Relaxed structures from a DFT study of Si2H6 adsorbed on bare monoclinic HfO2(-111)

They can include metastable forms and reference structures, such as a clean host or a free molecule. Learned potentials proposed many of the starting structures, and made any amorphous part.

A slab (H6Hf36O72Si2), relaxed in r2SCAN+rVV10 with the first 36 atoms held:
116
Lattice="11.8704 0 0 -4.9449 11.0328 0 0 0 30" pbc="T T F"
O 7.925 3.174 5
O 2.319 6.852 5
O -3.286 10.529 5
O 10.59 0.415 5.448
O 4.985 4.093 5.448
O -0.62 7.771 5.448
O 4.385 0.5 5.553
O -1.22 4.177 5.553
O 5.045 7.855 5.553
O 8.164 0.628 5.949
Hf 9.442 2.306 5.904
O 2.559 4.306 5.949
Hf 3.837 5.984 5.904
O -3.046 7.983 5.949
Hf -1.768 9.662 5.904
O 1.771 1.988 6.135
O 8.036 5.665 6.135
O 2.431 9.343 6.135
Hf 3.791 2.556 6.16
Hf -1.815 6.234 6.16
Hf 4.451 9.911 6.16
Hf 6.25 0.095 6.445
Hf 0.579 0.316 6.425
Hf 0.645 3.773 6.445
Hf 6.844 3.994 6.425
Hf 6.91 7.45 6.445
Hf 1.239 7.671 6.425
O 5.826 2.099 6.943
O 0.221 5.776 6.943
O 6.486 9.454 6.943
O -0.571 2.208 7.154
O 5.695 5.886 7.154
O 0.089 9.564 7.154
O 8.513 3.061 7.492
O 2.908 6.738 7.492
O -2.697 10.416 7.492
O 3.735 2.89 8.128
O -1.875 6.557 8.133
O 4.396 10.241 8.133
O 6.638 0.173 8.497
O 1.025 3.852 8.503
O 7.297 7.539 8.497
O 0.229 0.267 8.733
O 6.492 3.94 8.731
O 0.888 7.617 8.733
Hf 5.483 2.022 9.03
Hf 6.146 9.375 9.033
Hf -0.119 5.707 9.052
O 4.219 0.428 9.204
O -1.385 4.103 9.25
O 4.869 7.79 9.203
Hf -0.296 2.239 9.294
Hf 5.984 5.924 9.266
Hf 0.376 9.59 9.275
O 9.626 1.665 9.547
Hf 8.532 3.53 9.491
Hf 2.927 7.204 9.512
Hf -2.67 10.884 9.478
O 4.046 5.351 9.569
O -1.573 9.035 9.557
Hf 8.371 0.068 9.744
Hf 2.771 3.776 9.733
Hf -2.828 7.433 9.753
O 1.774 1.839 10.045
O 8.027 5.511 10.046
O 2.424 9.183 10.055
O 7.214 1.908 10.28
O 1.618 5.59 10.288
O -3.989 9.282 10.279
O 4.521 2.887 10.635
O -1.083 6.605 10.64
O 5.193 10.26 10.649
O -0.295 2.572 11.331
O 6.012 6.436 11.261
O 0.39 10.039 11.292
O 8.82 3.536 11.606
O 3.194 7.225 11.642
O -2.403 10.943 11.601
O 2.433 3.663 11.812
O -3.177 7.376 11.84
O 3.088 11.022 11.836
Hf 1.471 1.737 12.247
Hf 7.591 1.977 12.331
Hf 7.64 5.474 12.328
Hf -3.608 9.374 12.335
Hf 2.003 5.636 12.399
Hf 2.063 9.103 12.354
Hf 4.473 3.223 12.604
O 6.49 3.781 12.607
Hf 5.131 10.576 12.621
O 0.238 0.144 12.736
O 0.003 5.08 12.668
Hf -1.162 6.895 12.657
O 0.881 7.416 12.685
O 5.702 1.463 12.848
O 6.353 8.845 12.815
Hf -1.327 3.475 12.852
Hf 5.066 7.154 12.854
Hf -0.525 10.807 12.885
O 3.974 5.26 13.136
O 9.471 1.599 13.241
O -1.751 8.999 13.216
O 3.275 1.668 13.305
O -2.39 5.346 13.259
O 3.931 9.037 13.318
O 0.525 2.752 13.778
O 6.59 6.297 13.76
O 0.991 9.941 13.778
H 1.904 4.615 14.31
H -0.866 7.012 14.834
H -1.071 3.84 14.867
Si 0.564 4.032 14.92
Si 0.017 6.203 15.774
H 1.149 7.144 16.015
H 0.982 3.351 16.175
H -0.839 6.162 16.992

A slab (H6Hf36O72Si2), relaxed in r2SCAN+rVV10 with the first 36 atoms held:
116
Lattice="11.8704 0 0 -4.9449 11.0328 0 0 0 30" pbc="T T F"
O 7.925 3.174 5
O 2.319 6.852 5
O -3.286 10.529 5
O 10.59 0.415 5.448
O 4.985 4.093 5.448
O -0.62 7.771 5.448
O 4.385 0.5 5.553
O -1.22 4.177 5.553
O 5.045 7.855 5.553
O 8.164 0.628 5.949
Hf 9.442 2.306 5.904
O 2.559 4.306 5.949
Hf 3.837 5.984 5.904
O -3.046 7.983 5.949
Hf -1.768 9.662 5.904
O 1.771 1.988 6.135
O 8.036 5.665 6.135
O 2.431 9.343 6.135
Hf 3.791 2.556 6.16
Hf -1.815 6.234 6.16
Hf 4.451 9.911 6.16
Hf 6.25 0.095 6.445
Hf 0.579 0.316 6.425
Hf 0.645 3.773 6.445
Hf 6.844 3.994 6.425
Hf 6.91 7.45 6.445
Hf 1.239 7.671 6.425
O 5.826 2.099 6.943
O 0.221 5.776 6.943
O 6.486 9.454 6.943
O -0.571 2.208 7.154
O 5.695 5.886 7.154
O 0.089 9.564 7.154
O 8.513 3.061 7.492
O 2.908 6.738 7.492
O -2.697 10.416 7.492
O 3.731 2.896 8.134
O -1.862 6.589 8.122
O 4.396 10.245 8.13
O 6.638 0.175 8.5
O 1.036 3.851 8.496
O 7.296 7.543 8.498
O 0.227 0.266 8.727
O 6.492 3.946 8.739
O 0.887 7.628 8.734
Hf 5.482 2.034 9.025
Hf -0.1 5.698 9.036
Hf 6.142 9.374 9.031
O 4.214 0.428 9.195
O -1.39 4.107 9.168
O 4.874 7.782 9.205
Hf -0.283 2.247 9.268
Hf 5.981 5.929 9.3
Hf 0.368 9.6 9.287
Hf 8.543 3.549 9.496
Hf 2.927 7.174 9.493
Hf -2.677 10.902 9.486
O 9.647 1.673 9.575
O 4.047 5.342 9.573
O -1.56 9.031 9.601
Hf 8.38 0.097 9.727
Hf -2.838 7.43 9.727
Hf 2.752 3.776 9.771
O 8.035 5.523 10.036
O 1.757 1.839 10.053
O 2.438 9.176 10.051
O 7.222 1.922 10.274
O 1.626 5.606 10.263
O -3.988 9.288 10.279
O 4.512 2.871 10.64
O -1.129 6.517 10.617
O 5.181 10.247 10.635
O -0.261 2.765 11.271
O 6.022 6.406 11.307
O 0.445 10.121 11.311
O 8.844 3.564 11.606
O 3.252 7.259 11.637
O -2.348 10.926 11.608
O -3.159 7.377 11.831
O 3.088 11.03 11.811
O 2.409 3.705 11.854
Hf 2.175 9.061 12.205
Hf 1.396 1.833 12.34
Hf 7.625 1.993 12.324
Hf 7.68 5.459 12.336
Hf -3.606 9.358 12.325
O 0.825 7.538 12.375
Hf 2.049 5.724 12.474
O 0.239 0.133 12.58
Hf 4.5 3.212 12.598
O 6.52 3.759 12.629
Hf -1.13 6.909 12.568
Hf 5.144 10.608 12.598
O 0.103 5.196 12.846
Hf -0.623 10.876 12.814
O 5.732 1.409 12.911
Hf -1.191 3.516 12.86
O 6.379 8.851 12.884
Hf 5.096 7.143 12.971
O 4.06 5.167 13.06
O 9.483 1.601 13.212
O -1.703 8.998 13.222
O 3.267 1.673 13.287
O -2.325 5.362 13.304
O 3.942 9.097 13.283
O 0.318 2.625 13.769
O 6.67 6.288 13.788
O 1.05 9.835 13.846
H 4.287 7.042 15.021
Si 2.788 6.699 15.057
H -0.665 10.839 15.197
Si 0.498 9.865 15.378
H 2.326 7.873 15.874
H -0.088 8.601 15.866
H 2.859 5.572 16.04
H 1.443 10.469 16.339
